Relaxed crystal structures

Hf3Re2Au (P4/mmm), relaxed in r2SCAN:
{"group": "P4/mmm", "cell": {"a": 3.321, "c": 9.857}, "sites": [["Hf", "1a", 0, 0, 0], ["Hf", "2g", 0, 0, 0.3192], ["Re", "2h", 0.5, 0.5, 0.1686], ["Au", "1d", 0.5, 0.5, 0.5]]}

Hf4RhHg (P4/mmm), relaxed in r2SCAN:
{"group": "P4/mmm", "cell": {"a": 3.266, "c": 11.29}, "sites": [["Hf", "2g", 0, 0, 0.3235], ["Hf", "2h", 0.5, 0.5, 0.1448], ["Rh", "1a", 0, 0, 0], ["Hg", "1d", 0.5, 0.5, 0.5]]}

Hf4RhHg (P4/mmm), relaxed in PBEsol:
{"group": "P4/mmm", "cell": {"a": 3.237, "c": 11.231}, "sites": [["Hf", "2g", 0, 0, 0.323], ["Hf", "2h", 0.5, 0.5, 0.1445], ["Rh", "1a", 0, 0, 0], ["Hg", "1d", 0.5, 0.5, 0.5]]}

Hf2NiGa3 (R-3m), relaxed in PBEsol:
{"group": "R-3m", "cell": {"a": 5.151, "c": 12.12}, "sites": [["Hf", "6c", 0, 0, 0.3731], ["Ni", "3a", 0, 0, 0], ["Ga", "9d", 0.5, 0, 0.5]]}
